Relaxed crystal structures

PtP4F12 (I-43m), relaxed in HSE06+D3:
{"group": "I-43m", "cell": {"a": 8.203}, "sites": [["Pt", "2a", 0, 0, 0], ["P", "8c", 0.1566, 0.1566, 0.1566], ["F", "24g", 0.1429, 0.1429, 0.3449]]}

PtRuP8F24 (R3m), relaxed in HSE06+D3:
{"group": "R3m", "cell": {"a": 11.858, "c": 13.427}, "sites": [["Ru", "3a", 0, 0, -0.0295], ["P", "3a", 0, 0, 0.1289], ["P", "9b", -0.1089, 0.1089, -0.0445], ["F", "9b", -0.0654, 0.0654, 0.1858], ["F", "9b", -0.1564, 0.1564, 0.0455], ["F", "18c", -0.239, 0.044, -0.105], ["Pt", "3a", 0, 0, 0.5059], ["P", "3a", 0, 0, 0.6699], ["P", "9b", -0.1017, 0.1017, 0.4476], ["F", "9b", -0.0655, 0.0655, 0.7288], ["F", "9b", -0.1604, 0.1604, 0.5202], ["F", "18c", -0.2225, 0.0248, 0.3798]]}

PtOsP8F24 (R3m), relaxed in HSE06+D3:
{"group": "R3m", "cell": {"a": 11.841, "c": 13.436}, "sites": [["Os", "3a", 0, 0, -0.0288], ["P", "3a", 0, 0, 0.1303], ["P", "9b", -0.1087, 0.1087, -0.0452], ["F", "9b", -0.0655, 0.0655, 0.187], ["F", "9b", -0.1553, 0.1553, 0.0456], ["F", "18c", -0.2392, 0.0444, -0.1051], ["Pt", "3a", 0, 0, 0.5059], ["P", "3a", 0, 0, 0.6697], ["P", "9b", -0.1019, 0.1019, 0.4475], ["F", "9b", -0.0656, 0.0656, 0.7287], ["F", "9b", -0.1606, 0.1606, 0.5201], ["F", "18c", -0.2227, 0.0248, 0.3798]]}

PtRuP8F24 (Cmm2), relaxed in HSE06+D3:
{"group": "Cmm2", "cell": {"a": 11.938, "b": 11.114, "c": 8.459}, "sites": [["Ru", "2a", 0, 0, 0.0572], ["P", "4d", 0.1788, 0, 0.1442], ["F", "4d", 0.1948, 0, 0.3271], ["F", "8f", 0.2589, 0.106, 0.1063], ["P", "4e", 0, 0.1485, -0.1153], ["F", "4e", 0, 0.1232, -0.2963], ["F", "8f", 0.0983, 0.2405, -0.1148], ["Pt", "2b", 0, 0.5, 0.507], ["P", "4d", 0.3474, 0, 0.6585], ["F", "4d", 0.3624, 0, 0.8405], ["F", "8f", 0.2625, 0.1054, 0.6464], ["P", "4e", 0, 0.3357, 0.3577], ["F", "4e", 0, 0.3489, 0.1749], ["F", "8f", 0.0982, 0.2445, 0.3717]]}

PtRuP8F24 (P-42m), relaxed in HSE06+D3:
{"group": "P-42m", "cell": {"a": 8.195, "c": 8.503}, "sites": [["Ru", "1a", 0, 0, 0], ["P", "4n", 0.1715, 0.1715, 0.1105], ["F", "4n", 0.152, 0.152, 0.2919], ["F", "8o", 0.3603, 0.1575, 0.1047], ["Pt", "1b", 0.5, 0.5, 0.5], ["P", "4n", 0.6597, 0.6597, 0.6451], ["F", "4n", 0.6494, 0.6494, 0.8271], ["F", "8o", 0.8478, 0.6455, 0.6289]]}

PtRuP8F24 (Amm2), relaxed in HSE06+D3:
{"group": "Amm2", "cell": {"a": 11.359, "b": 11.567, "c": 8.63}, "sites": [["Ru", "2a", 0, 0, 0.0558], ["P", "4d", 0, 0.186, 0.1195], ["F", "4d", 0, 0.1891, 0.2998], ["F", "8f", 0.1028, 0.2707, 0.0908], ["P", "4c", 0.1651, 0, -0.0724], ["F", "4c", 0.1437, 0, -0.2515], ["F", "8f", 0.2548, 0.102, -0.0716], ["Pt", "2b", 0.5, 0, 0.5406], ["P", "4e", 0.5, 0.1575, 0.6893], ["F", "4e", 0.5, 0.1452, 0.8684], ["F", "8f", 0.3968, 0.2448, 0.675], ["P", "4c", 0.3425, 0, 0.3871], ["F", "4c", 0.3628, 0, 0.2092], ["F", "8f", 0.2528, 0.1011, 0.3944]]}

PtRuP8F24 (C2), relaxed in HSE06+D3:
{"group": "C2", "cell": {"a": 11.652, "b": 8.299, "c": 11.719, "beta": 92.45}, "sites": [["Ru", "2a", 0, -0.0006, 0], ["P", "4c", 0.1427, 0.1696, 0.0309], ["F", "4c", 0.2244, 0.1496, -0.0699], ["F", "4c", 0.2358, 0.1577, 0.1294], ["F", "4c", 0.132, 0.3559, 0.0256], ["P", "4c", -0.0398, -0.1718, -0.1394], ["F", "4c", 0.0546, -0.1547, -0.2289], ["F", "4c", -0.1455, -0.1607, -0.2242], ["F", "4c", -0.0347, -0.3579, -0.1271], ["Pt", "2b", 0, 0.5004, 0.5], ["P", "4c", 0.1555, 0.6563, 0.5056], ["F", "4c", 0.2441, 0.6415, 0.4109], ["F", "4c", 0.241, 0.6457, 0.6106], ["F", "4c", 0.1408, 0.8423, 0.5025], ["P", "4c", -0.0018, 0.3458, 0.3449], ["F", "4c", 0.1005, 0.3593, 0.2648], ["F", "4c", -0.1005, 0.3624, 0.2525], ["F", "4c", -0.0034, 0.1596, 0.3569]]}

BiPt2P7F24 (R3m), relaxed in HSE06+D3:
{"group": "R3m", "cell": {"a": 11.638, "c": 14.748}, "sites": [["Pt", "3a", 0, 0, -0.0234], ["Bi", "3a", 0, 0, 0.1646], ["P", "9b", -0.1078, 0.1078, -0.0545], ["F", "9b", -0.0838, 0.0838, 0.2364], ["F", "9b", -0.1603, 0.1603, 0.0221], ["F", "18c", -0.2353, 0.0348, -0.1123], ["Pt", "3a", 0, 0, 0.5046], ["P", "3a", 0, 0, 0.6554], ["P", "9b", -0.1047, 0.1047, 0.4549], ["F", "9b", -0.0671, 0.0671, 0.7076], ["F", "9b", -0.1613, 0.1613, 0.5267], ["F", "18c", -0.232, 0.0298, 0.3966]]}

Pt2SbP7F24 (R3m), relaxed in HSE06+D3:
{"group": "R3m", "cell": {"a": 11.595, "c": 14.631}, "sites": [["Pt", "3a", 0, 0, -0.0108], ["Sb", "3a", 0, 0, 0.1627], ["P", "9b", -0.106, 0.106, -0.054], ["F", "9b", -0.079, 0.079, 0.2316], ["F", "9b", -0.1629, 0.1629, 0.0176], ["F", "18c", -0.2316, 0.0299, -0.1144], ["Pt", "3a", 0, 0, 0.5035], ["P", "3a", 0, 0, 0.6556], ["P", "9b", -0.1049, 0.1049, 0.4534], ["F", "9b", -0.0673, 0.0673, 0.708], ["F", "9b", -0.1621, 0.1621, 0.5251], ["F", "18c", -0.2321, 0.0294, 0.394]]}

Pt2BP7F24 (R3m), relaxed in HSE06+D3:
{"group": "R3m", "cell": {"a": 11.813, "c": 14.005}, "sites": [["Pt", "3a", 0, 0, -0.0374], ["B", "3a", 0, 0, 0.2046], ["P", "9b", -0.1077, 0.1077, -0.0512], ["F", "9b", -0.064, 0.064, 0.2053], ["F", "9b", -0.1527, 0.1527, 0.0377], ["F", "18c", -0.2385, 0.042, -0.1075], ["Pt", "3a", 0, 0, 0.5005], ["P", "3a", 0, 0, 0.6592], ["P", "9b", -0.1032, 0.1032, 0.4491], ["F", "9b", -0.0662, 0.0662, 0.7138], ["F", "9b", -0.1597, 0.1597, 0.5227], ["F", "18c", -0.2265, 0.0282, 0.3856]]}

Pt2P8IF23 (Cm), relaxed in HSE06+D3:
{"group": "Cm", "cell": {"a": 11.419, "b": 11.938, "c": 9.005, "beta": 86.69}, "sites": [["Pt", "2a", -0.0062, 0, -0.0199], ["P", "2a", 0.1501, 0, 0.1207], ["P", "2a", -0.1761, 0, 0.115], ["I", "2a", 0.1305, 0, 0.3891], ["F", "2a", -0.1762, 0, 0.2876], ["F", "4b", 0.2388, 0.0987, 0.0947], ["F", "4b", -0.2632, 0.0983, 0.0978], ["P", "4b", 0.0024, 0.1585, -0.1495], ["F", "4b", 0.0174, 0.1575, -0.3223], ["F", "4b", 0.0993, 0.2457, -0.1206], ["F", "4b", -0.1047, 0.2385, -0.134], ["Pt", "2a", 0.5096, 0, 0.5102], ["P", "2a", 0.6774, 0, 0.6247], ["P", "2a", 0.3665, 0, 0.6883], ["F", "2a", 0.6711, 0, 0.7977], ["F", "2a", 0.3996, 0, 0.8529], ["F", "4b", 0.7655, 0.0983, 0.6001], ["F", "4b", 0.2764, 0.0979, 0.6987], ["P", "4b", 0.4995, 0.1487, 0.362], ["F", "4b", 0.4751, 0.1306, 0.1959], ["F", "4b", 0.6101, 0.2234, 0.3384], ["F", "4b", 0.4077, 0.2424, 0.3964]]}

Pt2BP7F24 (Pm), relaxed in HSE06+D3:
{"group": "Pm", "cell": {"a": 7.111, "b": 11.911, "c": 7.154, "beta": 110.11}, "sites": [["Pt", "1a", -0.0844, 0, 0.0021], ["B", "1a", 0.4345, 0, -0.0029], ["F", "1a", 0.509, 0, 0.1919], ["F", "2c", 0.395, 0.0951, -0.1006], ["P", "1a", 0.0223, 0, 0.3315], ["P", "2c", -0.1622, 0.1619, -0.1583], ["F", "1a", 0.2499, 0, 0.4495], ["F", "2c", 0.0018, 0.2287, -0.2068], ["F", "2c", -0.042, 0.0973, 0.4408], ["F", "2c", -0.3287, 0.1661, -0.3666], ["F", "2c", -0.2463, 0.2572, -0.0617], ["Pt", "1b", 0.5013, 0.5, 0.4999], ["P", "1b", 0.8174, 0.5, 0.5117], ["F", "1b", 0.9869, 0.5, 0.7182], ["F", "2c", 0.8962, 0.5985, 0.4166], ["P", "1b", 0.4964, 0.5, 0.8095], ["P", "2c", 0.3432, 0.6516, 0.339], ["F", "1b", 0.6966, 0.5, 0.9884], ["F", "2c", 0.4531, 0.7339, 0.2435], ["F", "2c", 0.3929, 0.5984, 0.8787], ["F", "2c", 0.1494, 0.6357, 0.156], ["F", "2c", 0.2613, 0.7395, 0.452]]}

Pt2BP7F24 (R3m), relaxed in HSE06+D3:
{"group": "R3m", "cell": {"a": 11.806, "c": 28.074}, "sites": [["Pt", "3a", 0, 0, -0.0159], ["B", "3a", 0, 0, 0.1076], ["F", "9b", 0.0641, -0.0641, 0.1076], ["P", "9b", 0.1078, -0.1078, -0.022], ["F", "9b", 0.1515, -0.1515, 0.0229], ["F", "18c", 0.2393, -0.0429, -0.0498], ["Pt", "3a", 0, 0, 0.2284], ["B", "3a", 0, 0, 0.3504], ["F", "9b", 0.064, -0.064, 0.3506], ["P", "9b", 0.108, -0.108, 0.2223], ["F", "9b", 0.1521, -0.1521, 0.2671], ["F", "18c", 0.2395, -0.0426, 0.1947], ["Pt", "3a", 0, 0, 0.4985], ["P", "3a", 0, 0, 0.5779], ["P", "9b", 0.1031, -0.1031, 0.4728], ["F", "9b", 0.0662, -0.0662, 0.6049], ["F", "9b", 0.1601, -0.1601, 0.5094], ["F", "18c", 0.2265, -0.028, 0.4412], ["Pt", "3a", 0, 0, 0.755], ["P", "3a", 0, 0, 0.8341], ["P", "9b", 0.1025, -0.1025, 0.7281], ["F", "9b", 0.0662, -0.0662, 0.8614], ["F", "9b", 0.1601, -0.1601, 0.7641], ["F", "18c", 0.2251, -0.0268, 0.6961]]}
